Relaxed structures: Zn0.6875Cd0.3125Se/Hg0.1875Zn0.5625Mg0.25Se on Zn0.75Cd0.25Se(001)

Each layer is strained to the substrate's lattice, and an alloy is one quasirandom cell.

Bulk Hg0.1875Zn0.5625Mg0.25Se, strained in its (001) plane (3 Hg, 4 Mg, 16 Se and 9 Zn atoms), relaxed in r2SCAN+rVV10:
32
Lattice="8.1515 0 0 0 8.1515 0 0 0 11.7463" pbc="T T T"
Hg 0.004 4.098 0.684
Zn 4.048 4.106 0.676
Zn 0.023 8.119 0.675
Zn 4.062 8.127 0.676
Se 6.119 8.146 2.026
Se 2.043 8.021 2.065
Se 5.973 4.074 2.193
Se 2.151 4.205 2.223
Mg 6.088 1.978 3.62
Mg 6.091 6.168 3.626
Hg 2.079 1.983 3.658
Zn 2.069 6.176 3.677
Se 0.061 6.242 5.072
Se 4.024 6.2 5.144
Se 8.087 1.911 5.205
Se 4.166 1.982 5.291
Mg 4.045 4.133 6.642
Hg 0.016 4.121 6.662
Zn 0.031 8.112 6.671
Zn 4.059 8.123 6.661
Se 6.109 8.075 8.028
Se 2.057 8.141 8.094
Se 6.029 4.141 8.225
Se 2.101 4.069 8.283
Zn 2.068 1.978 9.574
Mg 6.08 1.981 9.558
Zn 2.066 6.154 9.566
Zn 6.081 6.166 9.56
Se 8.147 6.235 10.876
Se 0.06 1.906 10.953
Se 4.076 6.129 10.997
Se 4.009 2.03 11.079

A superlattice of the two layers (6 Cd, 5 Hg, 6 Mg, 48 Se and 31 Zn atoms), relaxed in r2SCAN:
96
Lattice="8.1515 0 0 0 8.1515 0 0 0 35.1085" pbc="T T T"
Zn 0.003 8.122 0.731
Zn 0.005 4.111 0.781
Zn 4.077 4.119 0.794
Cd 4.083 8.122 0.817
Se 2.036 4.1 2.19
Se 6.124 4.122 2.208
Se 1.906 8.149 2.249
Se 6.257 8.127 2.272
Zn 1.998 2.056 3.573
Zn 6.161 2.057 3.572
Zn 1.999 6.118 3.613
Zn 6.166 6.117 3.673
Se 4.075 1.95 4.884
Se 0.008 2.061 5.018
Se 4.058 6.22 4.954
Se 0.035 6.109 5.091
Zn 0.026 0.037 6.441
Zn 4.049 0.038 6.416
Zn 0.025 4.055 6.443
Cd 4.037 4.058 6.447
Se 6.11 0.012 7.775
Se 2.039 0.123 7.886
Se 6.228 4.08 7.87
Se 1.909 3.976 7.983
Zn 1.983 2.035 9.467
Cd 6.167 2.021 9.477
Cd 1.985 6.149 9.452
Cd 6.181 6.146 9.465
Se 3.966 2.158 10.905
Se 4.08 5.994 11.019
Se 0.108 2.011 11.079
Se 0.01 6.136 11.195
Cd 4.061 0.035 12.429
Zn 0.022 4.045 12.495
Zn 4.052 4.044 12.481
Zn 0.029 0.028 12.55
Se 6.105 4.035 13.874
Se 2.046 4.057 13.922
Se 1.981 0.009 14.013
Se 6.183 0.027 13.964
Zn 6.102 2.052 15.349
Zn 2.056 6.088 15.324
Zn 6.102 6.088 15.261
Zn 2.054 2.053 15.361
Se 8.136 6.177 16.633
Se 0.002 1.959 16.699
Se 4.098 6.091 16.705
Se 4.076 2.055 16.772
Zn 4.097 8.125 18.107
Zn 8.15 8.118 18.117
Zn 4.082 4.1 18.167
Hg 8.136 4.091 18.249
Se 2.052 8.031 19.49
Se 6.118 8.139 19.512
Se 5.958 4.07 19.737
Se 2.176 4.196 19.709
Hg 2.086 1.962 21.133
Mg 6.086 1.958 21.129
Zn 2.078 6.192 21.126
Mg 6.09 6.177 21.138
Se 0.076 6.241 22.553
Se 4.014 6.192 22.634
Se 8.096 1.902 22.692
Se 4.159 1.983 22.786
Mg 4.033 4.129 24.15
Zn 4.06 8.118 24.143
Hg 0.015 4.117 24.152
Zn 0.034 8.103 24.168
Se 6.106 8.08 25.516
Se 2.063 8.137 25.585
Se 6.025 4.135 25.725
Se 2.094 4.065 25.796
Zn 2.07 1.962 27.082
Mg 6.07 1.973 27.065
Zn 2.067 6.163 27.074
Zn 6.071 6.172 27.053
Se 0.053 1.863 28.45
Se 8.139 6.26 28.37
Se 4.074 6.144 28.511
Se 4.007 2.009 28.596
Zn 4.045 4.104 29.918
Hg 8.149 4.088 29.856
Zn 0.014 8.105 29.974
Zn 4.056 8.122 29.984
Se 5.993 4.071 31.39
Se 2.121 4.201 31.421
Se 2.028 8.009 31.39
Se 6.12 8.143 31.351
Hg 2.031 2.023 32.919
Mg 6.127 2.034 32.883
Mg 6.121 6.107 32.888
Zn 2.032 6.103 32.956
Se 4.035 6.024 34.356
Se 0.044 6.106 34.413
Se 8.077 2.048 34.534
Se 4.165 2.141 34.482
